Relaxed structures from a DFT study of a free-standing 0.65 nm diameter [0001] nanowire of NbSi2 (P6222); 15 atoms per repeat

They can include metastable forms, forms that only their symmetry keeps from distorting, and reference structures, such as a clean host or a free molecule. Many lattices were held, and may come from another functional.

A wire (5 Nb and 10 Si atoms), relaxed in PBEsol:
15
Lattice="6.5891 0 0 0 16.7 0 0 -8.35 14.4626" pbc="T F F"
Si 3.85 4.432 4.407
Si 1.664 3.97 5.134
Si 3.456 2.178 5.569
Si 2.807 6.299 5.587
Nb 5.82 3.562 5.755
Si 5.017 5.992 6.427
Nb 0.828 5.599 7.051
Nb 3.32 4.166 7.233
Nb 1.116 2.524 7.384
Si 5.14 2.13 7.788
Nb 5.488 4.554 8.733
Si 2.893 6.248 8.71
Si 3.119 2.279 9.141
Si 1.379 4.303 9.249
Si 3.476 4.389 10.3

A wire (5 Nb and 10 Si atoms), relaxed in PBEsol:
15
Lattice="6.5891 0 0 0 16.7 0 0 -8.35 14.4626" pbc="T F F"
Si 3.686 4.684 4.579
Si 1.522 3.866 5.24
Si 2.893 6.679 5.712
Nb 5.648 3.545 5.805
Si 3.367 1.806 6.271
Si 5.056 6.049 6.343
Nb 0.896 5.74 6.982
Nb 3.285 4.175 7.232
Nb 0.896 2.611 7.481
Si 5.057 2.301 8.119
Si 3.366 6.545 8.191
Nb 5.647 4.804 8.658
Si 2.893 1.67 8.75
Si 1.521 4.485 9.223
Si 3.685 3.665 9.884

A wire (5 Nb and 10 Si atoms), relaxed in r2SCAN:
15
Lattice="6.5891 0 0 0 16.7 0 0 -8.35 14.4626" pbc="T F F"
Si 3.835 4.423 4.385
Si 1.667 3.964 5.127
Si 3.443 2.184 5.53
Si 2.825 6.299 5.568
Nb 5.821 3.564 5.744
Si 5.017 6.006 6.426
Nb 0.828 5.622 7.04
Nb 3.325 4.168 7.229
Nb 1.111 2.512 7.412
Si 5.141 2.1 7.787
Si 2.888 6.25 8.743
Nb 5.49 4.529 8.755
Si 3.142 2.287 9.155
Si 1.384 4.319 9.247
Si 3.46 4.398 10.321
